Relaxed point defects in K2HgSnSe4 (I-42m)

Each is one defect in a periodic cell, named by the atoms that it adds and removes. Nearby atoms may have rearranged, and its site needn't be the most stable one. Unless it was free, the lattice is the bulk crystal's, which may come from another functional.

One K vacancy (Hg16K31Se64Sn16, charge -1), relaxed in r2SCAN+rVV10:
127
Lattice="-16.0148 0 0 0 -16.0148 0 -8.0074 -8.0074 13.9881" pbc="T T T"
Hg -8.01 -16.001 0.006
Hg -0.001 -15.897 0.003
Sn -12.034 -12.014 0.002
K -8.009 -12.019 0.008
Sn -3.98 -12.012 0.006
Hg -16.016 -8.149 0.012
Hg -8.013 -8.017 0.008
K -4.026 -7.999 0.015
K -16.018 -4.022 0.008
Sn -12.001 -4.007 0.003
K -8.01 -4.012 0.005
Sn -4.016 -4.008 0.003
K -11.98 -0.014 0.017
Se -10.619 -13.395 1.625
Se -2.625 -13.445 1.611
Se -13.392 -10.573 1.605
Se -5.402 -10.626 1.623
Se -10.609 -5.398 1.629
Se -2.626 -5.399 1.629
Se -13.4 -2.615 1.624
Se -5.412 -2.61 1.624
Se -14.549 -14.686 1.886
Se -6.612 -14.62 1.892
Se -9.404 -9.403 1.894
Se -1.468 -9.345 1.894
Se -14.632 -6.608 1.881
Se -6.621 -6.601 1.894
Se -9.392 -1.41 1.893
Se -1.385 -1.411 1.878
K -16.007 -12.017 3.1
Sn -15.979 -16.054 3.488
K -11.988 -16.042 3.517
Sn -8.001 -16.02 3.512
K -3.988 -16.033 3.495
Hg -3.983 -12.07 3.483
K -8.006 -12.007 3.506
Hg -12.039 -11.945 3.479
Sn -16.052 -7.975 3.494
K -12.03 -8.021 3.499
Sn -8.015 -8 3.513
K -4.034 -8.009 3.525
K -16.016 -4.004 3.508
Hg -12.018 -4 3.512
K -8 -4.003 3.547
Hg -4.014 -4.011 3.512
Se -14.61 -17.432 5.145
Se -6.61 -17.414 5.134
Se -17.381 -14.608 5.069
Se -9.403 -14.627 5.13
Se -14.657 -9.419 5.076
Se -6.621 -9.393 5.134
Se -17.426 -6.592 5.147
Se -9.412 -6.604 5.132
Se -13.396 -13.419 5.347
Se -18.636 -10.604 5.35
Se -18.629 -18.617 5.387
Se -10.608 -18.644 5.409
Se -5.41 -13.409 5.388
Se -10.608 -10.613 5.391
Se -13.41 -5.414 5.387
Se -5.417 -5.387 5.409
K -16.016 -12.021 6.866
Sn -20.023 -20.002 7.019
Hg -16.033 -15.984 6.98
K -12.01 -16.029 7.005
Hg -8.036 -16.049 7.018
K -4.003 -16.001 6.995
Sn -12.014 -12.034 6.979
K -8.011 -12.016 7.002
Sn -4.008 -11.987 6.979
K -20.011 -7.992 7.009
Hg -16.006 -8.04 6.984
K -12.003 -8.021 6.995
Hg -7.995 -7.975 7.018
K -16.018 -4.009 6.998
Sn -12.018 -4.027 7.019
K -8.014 -20.02 7.129
Se -13.418 -18.62 8.613
Se -18.612 -13.382 8.589
Se -10.626 -13.418 8.613
Se -13.427 -10.636 8.587
Se -5.4 -10.6 8.611
Se -18.62 -5.403 8.615
Se -5.392 -18.616 8.651
Se -10.632 -5.41 8.652
Se -17.409 -17.405 8.867
Se -9.38 -17.426 8.931
Se -14.613 -14.616 8.87
Se -6.609 -14.601 8.852
Se -17.424 -9.411 8.872
Se -9.414 -9.428 8.853
Se -14.627 -6.622 8.868
Se -6.645 -6.598 8.929
Hg -20.053 -20.086 10.519
K -15.999 -20.021 10.498
Hg -11.989 -19.96 10.518
K -20 -15.999 10.477
Sn -16.011 -16.012 10.487
K -12.001 -16.005 10.507
Sn -7.979 -15.981 10.512
Hg -20.02 -12.009 10.482
K -16.012 -12.011 10.452
Hg -12.023 -12.006 10.483
K -7.999 -12.016 10.495
K -20.04 -8.019 10.509
Sn -16.026 -8.016 10.488
K -12.04 -8.025 10.48
Sn -8.045 -8.044 10.508
K -8.004 -20.02 10.901
Se -9.475 -22.691 12.113
Se -17.413 -22.629 12.109
Se -14.623 -17.406 12.113
Se -22.56 -17.347 12.113
Se -17.403 -14.609 12.106
Se -9.394 -14.611 12.126
Se -22.644 -9.415 12.123
Se -14.634 -9.413 12.108
Se -21.405 -21.463 12.395
Se -13.406 -21.408 12.376
Se -18.626 -18.636 12.37
Se -10.635 -18.58 12.389
Se -21.403 -13.405 12.367
Se -13.424 -13.408 12.372
Se -18.611 -10.618 12.371
Se -10.627 -10.624 12.369
K -19.989 -16.006 13.986
K -12.027 -8.015 13.985

Hg in place of one Sn atom (Hg17K32Se64Sn15, charge -2), relaxed in r2SCAN+rVV10:
128
Lattice="-16.0148 0 0 0 -16.0148 0 -8.0074 -8.0074 13.9881" pbc="T T T"
K -12.069 -15.983 0.016
Hg -8.018 -16.003 0.011
K -15.987 -12.096 0.011
K -7.995 -11.997 0
Sn -3.993 -12.019 0.025
K -11.978 -7.991 0.001
K -4.013 -8.018 -0.001
Hg -0.009 -7.996 0.011
Sn -12.012 -3.999 0.027
Sn -3.99 -3.997 -0.001
K -0.031 -3.949 0.017
K -3.926 -0.03 0.012
Hg -16.009 -16.02 0.146
Se -10.588 -13.395 1.613
Se -2.598 -13.422 1.628
Se -13.398 -10.588 1.602
Se -5.391 -10.622 1.643
Se -2.618 -5.425 1.613
Se -13.424 -2.593 1.617
Se -5.428 -2.616 1.603
Se -14.53 -14.539 1.747
Se -10.624 -5.389 1.655
Se -1.481 -1.488 1.741
Se -6.593 -14.629 1.888
Se -9.395 -9.398 1.881
Se -1.379 -9.421 1.888
Se -14.626 -6.595 1.888
Se -6.607 -6.61 1.885
Se -9.419 -1.382 1.888
Hg -16.006 -16.034 3.501
K -12.157 -16.035 3.501
Sn -8.005 -16.014 3.502
K -3.871 -16.037 3.499
K -16.017 -12.156 3.495
Hg -12.086 -12.062 3.475
Hg -3.959 -12.064 3.524
K -8.007 -12.013 3.504
Sn -16.009 -8.009 3.502
K -12.019 -8.027 3.504
Sn -8.001 -8.006 3.502
K -3.99 -8.023 3.503
K -8.005 -3.987 3.502
K -16.018 -3.868 3.504
Hg -12.085 -3.935 3.523
Hg -3.953 -3.928 3.476
Se -6.593 -17.396 5.12
Se -9.428 -14.629 5.112
Se -14.632 -9.425 5.12
Se -6.61 -9.401 5.123
Se -17.398 -6.589 5.112
Se -9.404 -6.609 5.116
Se -14.532 -17.507 5.267
Se -17.499 -14.539 5.251
Se -18.605 -18.606 5.381
Se -10.589 -18.635 5.393
Se -13.423 -13.425 5.378
Se -5.427 -13.392 5.397
Se -18.637 -10.59 5.394
Se -10.628 -10.63 5.357
Se -13.393 -5.427 5.396
Se -5.384 -5.385 5.355
Hg -16.022 -16.013 6.854
K -15.978 -19.952 6.994
Sn -12.013 -20.015 7.004
K -12.08 -16.052 6.984
K -19.945 -15.972 6.991
Hg -8.025 -16.006 6.99
K -16.055 -12.083 6.982
Sn -20.009 -12.019 7.007
Sn -12.019 -12.026 6.978
K -8.025 -12.005 7.006
Hg -16.023 -7.993 6.99
K -11.998 -8.021 7.006
Hg -8.021 -8.001 7.013
K -4.01 -7.983 7.008
Sn -20.005 -3.994 6.979
K -7.989 -4.018 7.006
Se -5.395 -18.602 8.587
Se -10.62 -13.427 8.591
Se -13.424 -10.621 8.587
Se -5.405 -10.608 8.612
Se -18.604 -5.392 8.593
Se -10.611 -5.4 8.618
Se -13.391 -18.634 8.663
Se -18.638 -13.388 8.675
Se -17.424 -17.429 8.903
Se -9.404 -17.414 8.881
Se -14.604 -14.61 8.896
Se -6.616 -14.62 8.877
Se -17.41 -9.401 8.878
Se -9.4 -9.403 8.891
Se -14.617 -6.612 8.88
Se -6.613 -6.616 8.888
Hg -20.028 -20.007 10.469
K -16.008 -20.014 10.492
Hg -12.029 -20.002 10.517
K -8.005 -20.023 10.502
K -20.019 -16.03 10.49
Sn -16.01 -16.021 10.451
K -12.019 -16.001 10.488
Sn -8.005 -16.019 10.498
Hg -20.027 -11.998 10.518
K -15.985 -12.016 10.486
Hg -12.012 -12 10.469
K -7.983 -12.006 10.502
K -20.027 -8.025 10.506
Sn -16.012 -8.01 10.498
K -12.011 -7.995 10.5
Sn -8.007 -8.007 10.54
Se -17.411 -22.62 12.111
Se -9.419 -22.611 12.091
Se -22.623 -17.409 12.118
Se -14.617 -17.408 12.108
Se -17.408 -14.618 12.096
Se -9.407 -14.617 12.111
Se -22.613 -9.417 12.097
Se -14.618 -9.405 12.118
Se -21.392 -21.397 12.32
Se -10.628 -10.632 12.32
Se -13.402 -21.429 12.404
Se -18.617 -18.62 12.376
Se -10.599 -18.627 12.401
Se -21.423 -13.401 12.403
Se -13.404 -13.407 12.377
Se -18.623 -10.603 12.403
Sn -20.019 -20.027 13.986
Hg -16.02 -15.996 13.973
K -16.027 -12.042 13.986
